Relaxed surfaces of LiNiSO4F (P-1)

Miller indices refer to the conventional cell with roughly a = 5.1 Å, b = 5.3 Å, c = 7.0 Å, alpha = 106.8°, beta = 107.9°, gamma = 98.5°. A slab's termination, or an adsorbate's site, needn't be the most stable one. Unless it was free, the lattice is the bulk crystal's, which may come from another functional.

A (110) slab (16 F, 16 Li, 16 Ni, 64 O and 16 S atoms), relaxed in r2SCAN+U:
128
Lattice="7.1349 0 0 0.0007 15.941 0 0 0 25.4031" pbc="T T F"
O 6.654 0.715 6.988
O 6.661 8.678 6.986
O 3.417 7.502 7.131
O 3.418 15.472 7.135
O 4.817 5.529 7.43
O 4.818 13.497 7.43
O 1.447 1.865 7.918
F 3.832 2.959 7.946
O 1.449 9.834 7.918
F 3.833 10.928 7.946
F 0.243 4.558 7.977
S 3.816 6.436 8.035
F 0.245 12.527 7.978
S 3.818 14.404 8.038
Li 0.72 6.346 8.085
Li 0.723 14.314 8.096
S 0.139 1.174 8.194
Li 3.338 1.17 8.164
Ni 5.551 3.863 8.25
S 0.142 9.141 8.193
Li 3.341 9.138 8.168
Ni 5.552 11.832 8.248
Ni 2.036 3.722 8.297
Ni 2.038 11.69 8.296
O 2.574 5.634 8.369
O 2.576 13.603 8.373
O 6.409 2.135 8.963
O 6.408 10.101 8.959
O 0.457 0.01 9.091
O 0.459 7.978 9.092
O 4.385 7.03 9.267
O 4.39 14.995 9.269
O 5.069 4.29 10.142
O 5.073 12.256 10.142
O 1.902 3.517 10.28
O 1.902 11.487 10.28
O 3.217 1.472 10.394
O 3.217 9.442 10.394
O 6.945 5.678 10.825
O 6.946 13.649 10.824
Li 6.245 2.221 10.976
Li 6.244 10.192 10.973
S 2.286 2.347 11.137
F 2.197 6.821 11.065
Ni 0.412 7.647 11.135
Ni 3.985 7.636 11.145
S 2.285 10.317 11.137
F 2.198 14.792 11.064
Ni 0.413 15.618 11.135
Ni 3.986 15.606 11.145
F 5.764 0.49 11.257
S 5.739 4.938 11.281
F 5.764 8.461 11.255
S 5.741 12.908 11.28
Li 1.755 5.105 11.426
Li 1.757 13.075 11.426
O 1.045 1.608 11.477
O 1.045 9.579 11.477
O 4.807 5.857 11.975
O 4.808 13.826 11.974
O 6.166 3.847 12.196
O 6.169 11.818 12.196
O 2.92 2.918 12.328
O 2.92 10.888 12.328
O 3.547 0.229 13.075
O 3.548 8.2 13.075
O 0.299 7.27 13.207
O 0.303 15.241 13.207
O 1.661 5.262 13.429
O 1.662 13.231 13.428
O 5.422 1.539 13.926
O 5.423 9.509 13.926
Li 4.711 6.013 13.977
Li 4.713 13.983 13.977
F 0.703 2.657 14.147
S 0.727 6.18 14.123
F 0.704 10.627 14.148
S 0.729 14.15 14.122
S 4.182 0.8 14.266
Ni 2.482 3.482 14.258
Ni 6.055 3.47 14.268
F 4.27 4.296 14.339
S 4.183 8.771 14.266
Ni 6.056 11.441 14.268
Ni 2.483 11.452 14.258
F 4.271 12.267 14.338
Li 0.222 0.926 14.427
Li 0.225 8.896 14.43
O 6.657 5.439 14.579
O 6.658 13.41 14.578
O 3.25 1.675 15.009
O 3.251 9.646 15.009
O 4.566 7.601 15.123
O 4.566 15.571 15.123
O 1.396 6.832 15.261
O 1.4 14.798 15.261
O 2.079 4.093 16.134
O 2.083 12.058 16.136
O 6.011 3.137 16.312
O 6.009 11.11 16.311
O 0.059 1.012 16.44
O 0.06 8.987 16.444
O 3.892 5.485 17.03
O 3.894 13.454 17.034
Ni 4.431 7.398 17.107
Ni 4.432 15.367 17.106
Li 3.13 1.977 17.239
S 6.329 1.973 17.209
Ni 0.916 7.256 17.155
Li 3.128 9.95 17.235
S 6.327 9.947 17.21
Ni 0.917 15.225 17.153
Li 5.746 4.774 17.307
Li 5.748 12.742 17.318
S 2.65 4.684 17.366
F 6.224 6.561 17.425
S 2.652 12.652 17.368
F 6.225 14.53 17.426
F 2.636 0.188 17.457
O 5.02 1.282 17.485
F 2.635 8.16 17.457
O 5.019 9.255 17.485
O 1.651 5.591 17.974
O 1.651 13.56 17.973
O 3.05 3.616 18.268
O 3.051 11.586 18.273
O 6.948 2.432 18.415
O 6.942 10.41 18.417

A (01-1) slab (12 F, 12 Li, 12 Ni, 48 O and 12 S atoms), relaxed in r2SCAN+U with the first 38 atoms held:
96
Lattice="5.1222 0 0 -0.8611 13.9423 0 0 0 28.6129" pbc="T T F"
O -0.069 3.859 11.571
O 2.062 10.83 11.571
F 0.141 1.05 11.868
Li 1.87 4.141 11.907
F 2.271 8.021 11.868
Li 4.001 11.112 11.907
Ni 4.035 2.386 12.636
Ni 1.044 9.357 12.636
Li 1.078 0.631 13.364
F 2.808 3.722 13.403
Li 3.209 7.602 13.364
F -0.184 10.693 13.403
O 3.018 0.913 13.7
O 0.026 7.884 13.7
O 0.328 2.399 14.15
O 1.837 6.317 14.152
O 2.458 9.371 14.15
O 3.968 13.288 14.152
O 4.631 5.646 14.277
O 1.64 12.617 14.277
S 0.463 6.73 14.535
S 2.593 13.701 14.535
Ni 2.949 4.773 15.055
Ni -0.043 11.744 15.055
S 0.313 2.815 15.575
S 2.443 9.786 15.575
O 1.266 3.899 15.832
O 3.397 10.87 15.832
O 3.439 0.174 15.959
O 4.06 3.228 15.957
O 0.447 7.146 15.959
O 1.068 10.199 15.957
O 0.749 1.661 16.41
O 2.88 8.632 16.41
Li 2.689 1.943 16.745
F 3.09 5.823 16.706
Li -0.303 8.914 16.745
F 0.098 12.794 16.706
F 4.346 3.548 6.974
F 1.354 10.519 6.974
Ni 3.196 4.568 8.02
Ni 0.204 11.539 8.02
Li 0.187 2.869 8.331
Li 2.318 9.84 8.331
F 2.049 5.967 8.506
F 4.179 12.938 8.506
O 2.136 3.072 8.829
O 4.267 10.043 8.829
O 4.027 1.601 9.3
O 4.67 4.643 9.334
O 1.035 8.573 9.3
O 1.678 11.614 9.334
O 1.736 0.822 9.455
O 3.866 7.793 9.455
S 2.638 1.946 9.688
S -0.353 8.918 9.688
Ni 0.003 0.019 10.181
Ni 2.134 6.99 10.181
S 4.637 5.036 10.766
S 1.646 12.007 10.766
O 0.487 6.1 11.035
O 2.618 13.071 11.035
O 2.617 2.399 11.1
O 3.26 5.451 11.131
O -0.374 9.37 11.1
O 0.268 12.422 11.131
Ni 4.864 0.189 17.476
Ni 1.872 7.16 17.476
F 3.626 1.525 18.223
Li 4.014 5.442 18.237
F 0.635 8.497 18.223
Li 1.022 12.413 18.237
O 0.85 5.735 18.585
O 2.98 12.706 18.585
O 1.154 0.304 18.991
O 3.284 7.275 18.991
O 0.262 3.495 19.075
O 2.624 4.145 19.056
O 2.393 10.466 19.075
O -0.367 11.116 19.056
S 1.233 4.558 19.43
S 3.363 11.529 19.43
Ni 3.751 2.583 19.82
Ni 0.76 9.554 19.82
S 1.166 0.736 20.417
S 3.297 7.707 20.417
O 2.048 1.907 20.614
O 4.179 8.878 20.614
O 4.88 1.121 20.806
O 1.161 4.902 20.842
O 1.888 8.092 20.806
O 3.292 11.873 20.842
O 3.773 6.615 21.262
O 0.781 13.587 21.262
Li 0.608 6.618 21.356
Li 2.739 13.589 21.356

A (100) slab (12 F, 12 Li, 12 Ni, 48 O and 12 S atoms), relaxed in r2SCAN+U:
96
Lattice="7.1349 0 0 3.1213 10.2907 0 0 0 29.1397" pbc="T T F"
O 7.938 4.745 7.317
O 9.498 9.89 7.317
O 1.833 2.798 8.373
S 1.567 4.249 8.423
O 3.394 7.943 8.373
S 3.128 9.395 8.423
O 2.915 4.936 8.523
O 4.476 10.081 8.523
Li 4.721 4.264 8.586
Li 6.282 9.409 8.586
F 3.8 0.719 9.195
F 5.361 5.865 9.195
Ni 1.946 1.307 9.749
O 7.956 4.551 9.718
Ni 3.507 6.452 9.749
O 9.516 9.696 9.718
Ni 5.518 1.174 10.037
Ni 7.078 6.319 10.037
O 4.8 3.129 10.257
O 6.36 8.274 10.257
F 7.291 1.871 10.415
F 8.852 7.016 10.415
O 2.618 2.67 11.202
O 4.178 7.815 11.202
Li 7.861 3.385 11.251
O 3.518 4.928 11.284
Li 9.421 8.53 11.251
O 5.079 10.074 11.284
S 3.849 3.483 11.358
S 5.41 8.628 11.358
O 4.973 0.6 11.857
O 6.533 5.745 11.857
O 4.473 3.255 12.668
O 6.034 8.401 12.668
S 5.701 0.346 13.105
O 7.639 4.051 13.113
S 7.262 5.491 13.105
O 9.2 9.197 13.113
Li 1.777 0.418 13.159
O 6.944 1.154 13.189
Li 3.338 5.563 13.159
O 8.505 6.3 13.189
F 2.234 1.978 13.987
F 3.795 7.123 13.987
O 4.819 0.659 14.255
O 6.38 5.805 14.255
Ni 4.014 2.576 14.57
Ni 7.582 2.576 14.57
Ni 5.575 7.721 14.57
Ni 9.142 7.721 14.57
O 3.21 4.492 14.885
O 4.77 9.637 14.885
F 5.795 3.173 15.152
F 7.355 8.318 15.152
O 0.39 1.1 16.027
O 8.219 3.997 15.95
Li 6.252 4.733 15.981
S 2.327 4.805 16.035
O 1.95 6.245 16.027
O 9.78 9.142 15.951
Li 7.812 9.878 15.981
S 3.888 9.951 16.035
O 3.555 1.896 16.472
O 5.116 7.041 16.471
O 3.056 4.551 17.283
O 4.617 9.697 17.283
S 4.179 1.669 17.781
S 5.74 6.814 17.781
O 4.511 0.223 17.856
Li 7.303 1.767 17.888
O 5.411 2.481 17.937
O 6.071 5.368 17.856
Li 8.863 6.912 17.888
O 6.972 7.627 17.937
F 7.872 3.28 18.725
F 9.433 8.426 18.725
O 3.229 2.022 18.883
O 4.79 7.168 18.883
Ni 2.511 3.977 19.103
Ni 4.072 9.122 19.103
O 7.208 0.601 19.422
Ni 6.082 3.844 19.39
O 8.769 5.746 19.422
Ni 7.643 8.99 19.39
F 4.228 4.432 19.945
F 5.789 9.577 19.945
O 5.114 0.215 20.617
Li 3.308 0.887 20.554
O 6.674 5.361 20.617
Li 4.868 6.032 20.554
S 6.461 0.902 20.717
S 8.022 6.047 20.717
O 6.195 2.353 20.767
O 7.756 7.499 20.767
O 7.226 0.406 21.822
O 8.787 5.552 21.823
